Relaxed surfaces of HfNScC (P4/nmm)

Miller indices refer to the conventional cell with roughly a = 3.2 Å, c = 9.1 Å. A slab's termination, or an adsorbate's site, needn't be the most stable one. Unless it was free, the lattice is the bulk crystal's, which may come from another functional.

A (001) slab (2 C, 2 Hf, 2 N and 2 Sc atoms), relaxed in RPBE:
8
Lattice="3.2677 0 0 0 3.2677 0 0 0 22.0072" pbc="T T F"
N 0.817 0.817 7.565
Sc 2.451 2.451 7.561
Hf 0.817 0.817 9.805
C 2.451 2.451 9.822
C 0.817 0.817 12.186
Hf 2.451 2.451 12.202
Sc 0.817 0.817 14.446
N 2.451 2.451 14.443

A (001) slab with H added as an adsorbate (8 C, 1 H, 8 Hf, 8 N and 8 Sc atoms), relaxed in RPBE with the first 16 atoms held:
33
Lattice="6.5354 0 0 0 6.5354 0 0 0 22.0072" pbc="T T F"
N 0.817 0.817 6.315
N 4.085 0.817 6.315
Sc 2.451 2.451 6.311
Sc 5.718 2.451 6.311
N 0.817 4.085 6.315
N 4.085 4.085 6.315
Sc 2.451 5.718 6.311
Sc 5.718 5.718 6.311
Hf 0.817 0.817 8.555
Hf 4.085 0.817 8.555
C 2.451 2.451 8.572
C 5.718 2.451 8.572
Hf 0.817 4.085 8.555
Hf 4.085 4.085 8.555
C 2.451 5.718 8.572
C 5.718 5.718 8.572
C 0.823 0.824 10.949
C 4.079 0.824 10.949
Hf 2.451 2.451 10.877
Hf 5.718 2.452 10.938
Hf 2.451 5.719 10.938
Hf 5.718 5.72 10.898
C 0.824 4.079 10.951
C 4.078 4.079 10.951
Sc 0.773 0.773 13.17
Sc 4.129 0.773 13.17
N 5.718 2.457 13.223
Sc 0.773 4.129 13.172
Sc 4.129 4.129 13.172
N 2.451 5.722 13.223
N 5.718 5.723 13.215
N 2.451 2.454 13.376
H 2.451 2.442 14.415
